Relaxed point defects in CaZrLu2N4 (Cmmm)

Each is one defect in a periodic cell, named by the atoms that it adds and removes. Nearby atoms may have rearranged, and its site needn't be the most stable one. Unless it was free, the lattice is the bulk crystal's, which may come from another functional.

One N vacancy (Ca9Lu18N35Zr9), relaxed in r2SCAN:
71
Lattice="0 0 -9.9888 9.468 0 -3.3296 4.734 -10.1024 -19.9777" pbc="T T T"
N 7.208 -10.097 -29.962
N 11.731 -10.097 -29.972
N 9.453 -8.566 -28.3
Lu 11.842 -8.418 -28.308
N 7.202 -10.099 -26.642
N 11.73 -10.101 -26.637
N 9.469 -8.574 -24.972
Lu 7.102 -8.419 -24.979
Lu 11.838 -8.419 -24.965
N 4.733 -8.256 -24.973
N 11.736 -10.098 -23.301
Zr 4.736 -6.751 -23.307
N 6.998 -6.731 -23.307
Ca 9.461 -6.734 -23.314
N 11.957 -6.745 -23.301
N 9.486 -8.566 -21.643
Lu 7.097 -8.416 -21.635
Lu 11.738 -8.428 -21.644
N 4.738 -8.256 -21.642
N 9.466 -4.9 -21.641
Zr 4.734 -6.652 -20.063
N 6.987 -6.745 -19.971
Ca 9.47 -6.726 -19.977
N 11.952 -6.743 -19.983
Lu 7.2 -8.428 -18.31
N 4.736 -5.242 -18.312
Lu 2.376 -5.064 -18.311
Lu 7.095 -5.066 -18.314
Lu 11.811 -5.04 -18.304
N 9.472 -4.9 -18.314
N 6.983 -6.746 -16.654
Zr 9.458 -3.362 -16.652
Ca 4.735 -3.35 -16.651
Zr 4.736 -6.652 -16.562
Ca 9.478 -6.733 -16.641
N 11.939 -6.731 -16.648
N 2.268 -3.368 -16.646
N 7.209 -3.369 -16.645
N 4.735 -5.211 -14.998
Lu 7.127 -5.039 -14.972
Lu 11.811 -5.04 -14.993
N 9.469 -4.901 -14.984
N 9.469 -1.828 -14.98
Lu 7.103 -1.685 -14.981
N 2.268 -3.372 -13.318
Ca 4.736 -3.36 -13.317
N 7.2 -3.373 -13.319
Zr 9.482 -3.364 -13.312
Ca 9.47 -0.03 -13.348
Lu 7.127 -5.037 -11.663
N 9.471 -1.829 -11.655
Lu 2.37 -1.685 -11.657
Lu 7.107 -1.679 -11.655
N 4.729 -1.538 -11.651
N 4.736 -5.211 -11.638
N 2.261 -3.371 -9.99
Ca 4.736 -3.351 -9.987
N 7.206 -3.37 -9.99
Zr 9.467 -3.374 -9.989
Zr 4.735 -0.024 -9.989
Ca 9.47 -0.032 -9.959
N 9.468 -1.83 -8.324
Lu 2.364 -1.682 -8.319
Lu 7.1 -1.69 -8.323
N 4.741 -1.537 -8.327
Zr 4.752 -0.005 -6.647
Lu 2.367 -1.687 -4.995
N 4.735 -1.534 -4.994
Ca 0.001 -0.003 -3.33
N 2.474 0 -3.328
Zr 4.72 -0.007 -3.341
